Relaxed structures from a DFT study of these cases:
- V (Im-3m)
- pseudomorphic V on Pd(100)

They can include metastable forms and reference structures, such as a clean host or a free molecule. Learned potentials proposed many of the starting structures, and made any amorphous part.

Whole layers (Pd9V, net moment 0.4 μB), relaxed in r2SCAN+rVV10 with the first 2 atoms held:
10
Lattice="2.7509 0 0 0 2.7509 0 0 0 37.6" pbc="T T F"
Pd 0 0 2
Pd 1.375 1.375 3.945
Pd 0 0 5.886
Pd 1.375 1.375 7.841
Pd 0 0 9.793
Pd 1.375 1.375 11.739
Pd 0 0 13.686
Pd 1.375 1.375 15.654
Pd 0 0 17.69
V 1.375 1.375 19.427

Whole layers (Pd9V, net moment 0.3 μB), relaxed in PBEsol with the first 2 atoms held:
10
Lattice="2.7403 0 0 0 2.7403 0 0 0 37.4549" pbc="T T F"
Pd 0 0 1.992
Pd 1.37 1.37 3.93
Pd 0 0 5.862
Pd 1.37 1.37 7.798
Pd 0 0 9.733
Pd 1.37 1.37 11.669
Pd 0 0 13.608
Pd 1.37 1.37 15.556
Pd 0 0 17.571
V 1.37 1.37 19.303

Whole layers (Pd9V, net moment 2.1 μB), relaxed in rev-vdW-DF2 with the first 2 atoms held:
10
Lattice="2.769 0 0 0 2.769 0 0 0 37.8474" pbc="T T F"
Pd 0 0 2.013
Pd 1.385 1.385 3.971
Pd 0 0 5.923
Pd 1.385 1.385 7.878
Pd 0 0 9.832
Pd 1.385 1.385 11.788
Pd 0 0 13.748
Pd 1.385 1.385 15.718
Pd 0 0 17.772
V 1.384 1.384 19.478

Whole layers (Pd9V, net moment 1 μB), relaxed in RPBE with the first 2 atoms held:
10
Lattice="2.8144 0 0 0 2.8144 0 0 0 38.4671" pbc="T T F"
Pd 0 0 2.046
Pd 1.407 1.407 4.036
Pd 0 0 6.019
Pd 1.407 1.407 8.012
Pd 0 0 10.003
Pd 1.407 1.407 11.993
Pd 0 0 13.987
Pd 1.407 1.407 15.993
Pd 0 0 18.088
V 1.407 1.407 19.798

Whole layers (Pd9V2, net moment 4.3 μB), relaxed in r2SCAN+rVV10 with the first 2 atoms held:
11
Lattice="2.7509 0 0 0 2.7509 0 0 0 37.6" pbc="T T F"
Pd 0 0 2
Pd 1.375 1.375 3.945
Pd 0 0 5.885
Pd 1.375 1.375 7.839
Pd 0 0 9.791
Pd 1.376 1.376 11.737
Pd 0 0 13.682
Pd 1.376 1.376 15.649
Pd 0 0 17.675
V 1.376 1.376 19.439
V 0 0 21.237

Whole layers (Pd9V2), relaxed in PBEsol with the first 2 atoms held:
11
Lattice="2.7403 0 0 0 2.7403 0 0 0 37.4549" pbc="T T F"
Pd 0 0 1.992
Pd 1.37 1.37 3.93
Pd 0.001 0.001 5.862
Pd 1.371 1.372 7.797
Pd 0.001 0.003 9.733
Pd 1.372 1.374 11.668
Pd 0.003 0.004 13.607
Pd 1.377 1.377 15.557
Pd 0.015 0.015 17.567
V 1.379 1.377 19.365
V 0.346 0.345 21.025

Whole layers (Pd9V2), relaxed in rev-vdW-DF2 with the first 2 atoms held:
11
Lattice="2.769 0 0 0 2.769 0 0 0 37.8474" pbc="T T F"
Pd 0 0 2.013
Pd 1.385 1.385 3.971
Pd 0 0.001 5.923
Pd 1.384 1.385 7.88
Pd 0 0.001 9.836
Pd 1.384 1.386 11.792
Pd 2.768 0.002 13.752
Pd 1.386 1.39 15.724
Pd 0.01 0.015 17.758
V 1.385 1.391 19.563
V 0.364 0.371 21.217

Whole layers (Pd9V2, net moment 2 μB), relaxed in RPBE with the first 2 atoms held:
11
Lattice="2.8144 0 0 0 2.8144 0 0 0 38.4671" pbc="T T F"
Pd 0 0 2.046
Pd 1.407 1.407 4.036
Pd 2.814 2.814 6.019
Pd 1.406 1.406 8.012
Pd 2.813 2.813 10.005
Pd 1.406 1.406 11.995
Pd 2.811 2.811 13.987
Pd 1.406 1.406 15.992
Pd 0.007 0.007 18.064
V 1.403 1.403 19.884
V 0.332 0.332 21.551

Whole layers (Pd9V2, net moment 4.5 μB), relaxed in r2SCAN+rVV10 with the first 2 atoms held:
11
Lattice="2.7509 0 0 0 2.7509 0 0 0 37.6" pbc="T T F"
Pd 0 0 2
Pd 1.375 1.375 3.945
Pd 0 0.001 5.885
Pd 1.375 1.377 7.839
Pd 2.75 0.003 9.792
Pd 1.375 1.379 11.738
Pd 2.75 0.004 13.683
Pd 1.375 1.381 15.648
Pd 2.751 0.007 17.677
V 1.379 1.386 19.45
V 0.187 0.191 21.217

Whole layers (Pd9V3, net moment 1.5 μB), relaxed in r2SCAN+rVV10 with the first 2 atoms held:
12
Lattice="2.7509 0 0 0 2.7509 0 0 0 37.6" pbc="T T F"
Pd 0 0 2
Pd 1.375 1.375 3.945
Pd 0 0 5.885
Pd 1.375 1.375 7.839
Pd 0 0 9.792
Pd 1.375 1.375 11.739
Pd 0 0 13.683
Pd 1.375 1.375 15.646
Pd 0 0 17.679
V 1.375 1.375 19.422
V 0 0 21.067
V 1.375 1.375 22.673

Whole layers (Pd9V3, net moment 4.4 μB), relaxed in r2SCAN+rVV10 with the first 2 atoms held:
12
Lattice="2.7509 0 0 0 2.7509 0 0 0 37.6" pbc="T T F"
Pd 0 0 2
Pd 1.375 1.375 3.945
Pd 0 0 5.885
Pd 1.376 1.376 7.84
Pd 0 0.001 9.793
Pd 1.376 1.377 11.741
Pd 0.001 0.001 13.686
Pd 1.376 1.377 15.648
Pd 0.001 0.002 17.681
V 1.376 1.377 19.426
V 0.002 0.002 21.073
V 1.378 1.377 22.68

Whole layers (Pd9V3), relaxed in PBEsol with the first 2 atoms held:
12
Lattice="2.7403 0 0 0 2.7403 0 0 0 37.4549" pbc="T T F"
Pd 0 0 1.992
Pd 1.37 1.37 3.93
Pd 0 0 5.861
Pd 1.37 1.37 7.797
Pd 0 0 9.732
Pd 1.371 1.371 11.668
Pd 0.001 0.001 13.607
Pd 1.371 1.371 15.557
Pd 0.001 0.001 17.579
V 1.371 1.371 19.318
V 0.001 0.001 20.902
V 1.372 1.371 22.419

Whole layers (Pd9V3), relaxed in PBEsol with the first 2 atoms held:
12
Lattice="2.7403 0 0 0 2.7403 0 0 0 37.4549" pbc="T T F"
Pd 0 0 1.992
Pd 1.37 1.37 3.93
Pd 2.74 0.001 5.862
Pd 1.369 1.372 7.798
Pd 2.739 0.003 9.733
Pd 1.368 1.374 11.669
Pd 2.737 0.005 13.608
Pd 1.368 1.377 15.558
Pd 0.002 0.012 17.58
V 1.372 1.383 19.34
V 0.142 0.153 20.982
V 1.707 1.719 22.543

Whole layers (Pd9V3), relaxed in rev-vdW-DF2 with the first 2 atoms held:
12
Lattice="2.769 0 0 0 2.769 0 0 0 37.8474" pbc="T T F"
Pd 0 0 2.013
Pd 1.385 1.385 3.971
Pd 0 0 5.923
Pd 1.384 1.384 7.88
Pd 0 0 9.835
Pd 1.384 1.384 11.792
Pd 0 2.769 13.753
Pd 1.384 1.384 15.725
Pd 0 2.769 17.769
V 1.384 1.384 19.508
V 0 2.769 21.081
V 1.385 1.384 22.588

Whole layers (Pd9V3, net moment 2.2 μB), relaxed in RPBE with the first 2 atoms held:
12
Lattice="2.8144 0 0 0 2.8144 0 0 0 38.4671" pbc="T T F"
Pd 0 0 2.046
Pd 1.407 1.407 4.036
Pd 0 0 6.019
Pd 1.407 1.407 8.011
Pd 0 0 10.003
Pd 1.407 1.407 11.993
Pd 0 0 13.986
Pd 1.407 1.407 15.991
Pd 0 0 18.075
V 1.407 1.407 19.823
V 0 0 21.421
V 1.407 1.407 22.948

Whole layers (Pd9V3, net moment 3.1 μB), relaxed in r2SCAN+rVV10 with the first 2 atoms held:
12
Lattice="2.7509 0 0 0 2.7509 0 0 0 37.6" pbc="T T F"
Pd 0 0 2
Pd 1.375 1.375 3.945
Pd 0 0 5.885
Pd 1.376 1.375 7.838
Pd 0.001 2.751 9.791
Pd 1.377 1.375 11.739
Pd 0.001 2.75 13.683
Pd 1.377 1.374 15.642
Pd 0.006 0.001 17.675
V 1.387 1.382 19.436
V 0.152 0.145 21.105
V 1.729 1.72 22.7

Whole layers (Pd9V, net moment 4.3 μB), relaxed in r2SCAN+rVV10 with the first 2 atoms held:
10
Lattice="2.7509 0 0 0 2.7509 0 0 0 37.6" pbc="T T F"
Pd 0 0 2
Pd 1.375 1.375 3.945
Pd 0 0 5.888
Pd 1.375 1.375 7.843
Pd 0 0 9.791
Pd 1.375 1.375 11.74
Pd 0 0 13.704
Pd 1.375 1.375 15.725
V 0 0 17.515
Pd 1.375 1.375 19.266

Whole layers (Pd9V), relaxed in PBEsol with the first 2 atoms held:
10
Lattice="2.7403 0 0 0 2.7403 0 0 0 37.4549" pbc="T T F"
Pd 0 0 1.992
Pd 1.37 1.37 3.93
Pd 0 0 5.862
Pd 1.37 1.37 7.795
Pd 0 0 9.73
Pd 1.37 1.37 11.672
Pd 0 0 13.622
Pd 1.37 1.37 15.64
V 0 0 17.402
Pd 1.37 1.37 19.142

Whole layers (Pd9V), relaxed in rev-vdW-DF2 with the first 2 atoms held:
10
Lattice="2.769 0 0 0 2.769 0 0 0 37.8474" pbc="T T F"
Pd 0 0 2.013
Pd 1.385 1.385 3.971
Pd 0 0 5.923
Pd 1.385 1.385 7.877
Pd 0 0 9.832
Pd 1.385 1.385 11.795
Pd 0 0 13.767
Pd 1.385 1.385 15.806
V 0 0 17.573
Pd 1.385 1.385 19.327

Whole layers (Pd9V, net moment 1.4 μB), relaxed in RPBE with the first 2 atoms held:
10
Lattice="2.8144 0 0 0 2.8144 0 0 0 38.4671" pbc="T T F"
Pd 0 0 2.046
Pd 1.407 1.407 4.036
Pd 0 0 6.02
Pd 1.407 1.407 8.01
Pd 0 0 10
Pd 1.407 1.407 11.996
Pd 0 0 13.999
Pd 1.407 1.407 16.079
V 0 0 17.859
Pd 1.407 1.407 19.632
